Relaxed surfaces of OsGe2 (Cmce)

Miller indices refer to the conventional cell with roughly a = 10.6 Å, b = 8.5 Å, c = 8.6 Å. A slab's termination, or an adsorbate's site, needn't be the most stable one. Unless it was free, the lattice is the bulk crystal's, which may come from another functional.

A (110) slab (32 Ge and 16 Os atoms), relaxed in r2SCAN+rVV10:
48
Lattice="6.7604 0 0 0 8.5598 0 0 0 26.4916" pbc="T T F"
Ge 0.594 4.744 7.418
Ge 3.926 6.2 7.367
Ge 0.916 0.492 7.55
Ge 4.374 2.338 7.713
Os 6.173 6.964 8.011
Os 3.364 8.505 8.192
Os 2.797 4.243 8.554
Os 0.022 2.658 8.68
Ge 1.795 6.596 8.809
Ge 5.24 4.636 8.997
Ge 5.541 0.496 9.28
Ge 2.317 1.902 9.412
Ge 6.429 6.605 10.477
Ge 3.197 8.09 10.624
Ge 3.457 3.795 10.926
Ge 0.177 1.942 11.078
Os 1.963 5.836 11.233
Os 5.929 4.281 11.399
Os 5.373 8.559 11.807
Os 2.566 1.557 11.991
Ge 4.357 6.225 12.092
Ge 1.06 8.098 12.275
Ge 1.333 3.8 12.606
Ge 4.874 2.332 12.716
Ge 2.225 6.228 13.775
Ge 5.767 4.76 13.886
Ge 6.04 0.462 14.216
Ge 2.743 2.335 14.399
Os 4.534 7.003 14.5
Os 1.727 0.001 14.685
Os 1.171 4.279 15.093
Os 5.137 2.724 15.259
Ge 0.163 6.618 15.414
Ge 3.643 4.765 15.566
Ge 3.902 0.47 15.868
Ge 0.671 1.955 16.015
Ge 4.783 6.658 17.079
Ge 1.559 8.064 17.212
Ge 1.86 3.924 17.495
Ge 5.304 1.964 17.682
Os 0.318 5.902 17.812
Os 4.303 4.317 17.937
Os 3.735 0.055 18.3
Os 0.927 1.595 18.481
Ge 2.726 6.222 18.779
Ge 6.184 8.068 18.941
Ge 3.173 2.36 19.125
Ge 6.506 3.816 19.074

A (101) slab (64 Ge and 32 Os atoms), relaxed in r2SCAN+rVV10:
96
Lattice="8.3488 0 0 0 13.6522 0 0 0 26.7465" pbc="T T F"
Ge 6.031 4.092 7.37
Ge 2.318 10.918 7.37
Ge 3.723 0.822 7.456
Ge 4.626 7.648 7.456
Ge 7.936 1.131 7.568
Ge 0.413 7.957 7.568
Ge 2.311 4.641 7.842
Ge 6.037 11.468 7.842
Os 6.749 6.374 8.028
Os 1.6 13.2 8.028
Os 8.331 3.605 8.247
Os 0.018 10.431 8.247
Os 4.147 3.015 8.61
Os 4.202 9.841 8.61
Os 5.783 0.247 8.815
Ge 1.834 2.012 8.817
Os 2.566 7.073 8.815
Ge 6.515 8.838 8.817
Ge 4.51 5.535 9.061
Ge 3.839 12.361 9.061
Ge 0.443 5.829 9.332
Ge 7.906 12.655 9.332
Ge 6.456 2.538 9.55
Ge 1.893 9.364 9.55
Ge 6.491 6.715 10.523
Ge 1.858 13.541 10.523
Ge 0.404 3.522 10.708
Ge 7.945 10.348 10.708
Ge 4.563 3.732 10.99
Ge 3.786 10.558 10.99
Ge 6.464 0.447 11.235
Ge 1.885 7.273 11.235
Os 2.555 2.214 11.27
Os 5.794 9.04 11.27
Os 4.194 6.255 11.489
Os 4.155 13.081 11.489
Os 0.016 5.713 11.929
Os 8.333 12.539 11.929
Os 6.735 2.923 12.135
Os 1.613 9.749 12.135
Ge 2.314 4.672 12.173
Ge 6.035 11.498 12.173
Ge 0.39 1.405 12.397
Ge 7.959 8.231 12.397
Ge 4.571 1.634 12.689
Ge 3.778 8.461 12.689
Ge 6.06 5.256 12.876
Ge 2.289 12.082 12.876
Ge 2.289 2.559 13.87
Ge 6.06 9.385 13.87
Ge 3.778 6.181 14.057
Ge 4.571 13.007 14.057
Ge 7.959 6.411 14.349
Ge 0.39 13.237 14.349
Ge 6.035 3.143 14.574
Os 1.613 4.892 14.611
Ge 2.314 9.969 14.574
Os 6.735 11.718 14.611
Os 8.333 2.102 14.818
Os 0.016 8.928 14.818
Os 4.155 1.56 15.257
Os 4.194 8.386 15.257
Ge 6.464 0.543 15.511
Os 5.794 5.602 15.476
Ge 1.885 7.369 15.511
Os 2.555 12.428 15.476
Ge 3.786 4.083 15.757
Ge 4.563 10.91 15.757
Ge 7.945 4.293 16.039
Ge 0.404 11.12 16.039
Ge 1.858 1.101 16.224
Ge 6.491 7.927 16.224
Ge 1.893 5.278 17.196
Ge 6.456 12.104 17.196
Ge 7.906 1.987 17.415
Ge 0.443 8.813 17.415
Ge 3.839 2.281 17.686
Ge 4.51 9.107 17.686
Os 5.783 0.742 17.932
Ge 6.515 5.803 17.93
Os 2.566 7.569 17.932
Ge 1.834 12.629 17.93
Os 4.202 4.8 18.136
Os 4.147 11.626 18.136
Os 0.018 4.211 18.5
Os 8.331 11.037 18.5
Os 1.6 1.442 18.718
Os 6.749 8.268 18.718
Ge 6.037 3.174 18.905
Ge 2.311 10 18.905
Ge 0.413 6.685 19.178
Ge 7.936 13.511 19.178
Ge 3.723 0.168 19.291
Ge 4.626 6.994 19.291
Ge 2.318 3.723 19.377
Ge 6.031 10.549 19.377

A (001) slab (32 Ge and 16 Os atoms), relaxed in r2SCAN+rVV10 with the first 24 atoms held:
48
Lattice="6.7604 0 0 -1.6052 6.5671 0 0 0 30.415" pbc="T T F"
Os 3.566 4.542 11.47
Ge 5.449 0.511 11.865
Ge -0.797 5.415 11.865
Ge 3.386 2.131 12.246
Ge 1.266 3.795 12.246
Os 0.988 1.259 12.641
Ge 4.798 3.913 13.726
Ge 2.662 5.59 13.726
Os 4.949 1.422 14.195
Os 0.206 5.145 14.195
Ge 2.493 0.978 14.665
Ge 0.358 2.654 14.665
Os 4.167 5.308 15.75
Ge 3.889 2.772 16.145
Ge 1.77 4.436 16.145
Ge 5.952 1.153 16.526
Ge -0.294 6.056 16.526
Os 1.589 2.025 16.921
Ge 5.07 4.261 18.006
Ge 2.935 5.937 18.006
Os 4.389 1.862 18.475
Os 0.767 4.705 18.475
Ge 2.22 0.63 18.945
Ge 0.085 2.306 18.945
Os 4.142 5.276 7.376
Ge 3.821 2.741 7.612
Ge 1.755 4.363 7.612
Ge 5.989 1.211 7.812
Ge -0.246 6.105 7.812
Os 1.542 1.964 8.416
Ge 5.083 4.268 9.443
Ge 2.939 5.951 9.443
Os 4.366 1.859 9.935
Os 0.769 4.682 9.935
Ge 2.209 0.594 10.371
Ge 0.053 2.286 10.371
Os 3.594 4.578 19.998
Ge 5.446 0.497 20.433
Ge -0.81 5.408 20.433
Ge 3.41 2.203 20.798
Ge 1.33 3.835 20.798
Os 0.993 1.265 21.206
Ge 4.784 4.058 22.46
Ge 2.806 5.611 22.46
Os 4.977 1.559 22.58
Os 0.333 5.204 22.58
Ge 2.646 0.957 23.128
Ge 0.301 2.798 23.128

A (201) slab (48 Ge and 24 Os atoms), relaxed in r2SCAN+rVV10:
72
Lattice="8.3488 0 0 -4.1744 10.0771 0 0 0 28.1625" pbc="T T F"
Ge 3.539 0.126 7.299
Ge 7.802 0.27 7.277
Os 0.015 2.541 7.993
Ge 5.997 1.941 8.178
Os 1.495 9.424 8.239
Ge 2.266 7.092 8.374
Ge 2.388 2.798 8.645
Os 1.557 0.381 8.717
Ge -2.317 7.73 8.66
Ge 4.529 4.067 9.261
Os -0.015 6.946 9.369
Ge 0.47 4.461 9.476
Ge 3.836 8.986 9.499
Ge -0.514 9.386 9.754
Os 4.18 6.483 9.867
Os 6.767 2.989 10.369
Ge -1.867 5.574 10.412
Ge 6.018 0.543 10.478
Ge 2.28 1.372 10.963
Os 2.586 3.966 11.042
Ge 1.881 6.363 10.958
Os -0.023 0.421 11.525
Ge 4.605 2.658 11.682
Ge -0.42 7.646 11.743
Ge 0.395 2.98 11.878
Ge 3.771 7.948 11.921
Os 4.142 0.088 12.125
Ge 6.476 4.176 12.72
Os -2.571 6.608 12.663
Ge -2.324 9.247 12.69
Ge 1.872 4.957 13.236
Ge 2.284 10.043 13.181
Os 1.605 7.597 13.262
Os 4.184 4.083 13.796
Ge 0.401 1.244 13.933
Ge -0.396 6.214 14.022
Ge 4.571 1.569 14.14
Ge 3.773 6.539 14.23
Os -0.009 3.699 14.366
Os 2.569 0.185 14.901
Ge 2.303 2.826 14.927
Ge -2.284 7.816 14.982
Ge 6.047 3.606 15.442
Os 6.746 1.174 15.5
Ge 2.324 8.612 15.472
Os 0.033 7.694 16.038
Ge -3.771 9.911 16.242
Ge 3.78 4.802 16.285
Ge 4.594 0.136 16.419
Ge -0.431 5.124 16.481
Os 4.197 7.361 16.638
Os 1.588 3.817 17.121
Ge 2.293 1.419 17.205
Ge 1.895 6.41 17.199
Ge -1.843 7.239 17.685
Ge 6.041 2.209 17.75
Os 5.756 4.793 17.793
Os -0.006 1.299 18.296
Ge 0.514 8.474 18.408
Ge 3.704 3.321 18.687
Ge 4.512 8.873 18.663
Os 4.19 0.836 18.793
Ge -0.354 3.715 18.901
Os 2.618 7.401 19.445
Ge 6.491 0.053 19.502
Ge 1.787 4.984 19.517
Ge 1.908 0.69 19.788
Os -1.495 8.435 19.924
Ge -1.823 5.841 19.985
Os 4.159 5.241 20.169
Ge 4.721 7.512 20.886
Ge 0.636 7.656 20.864
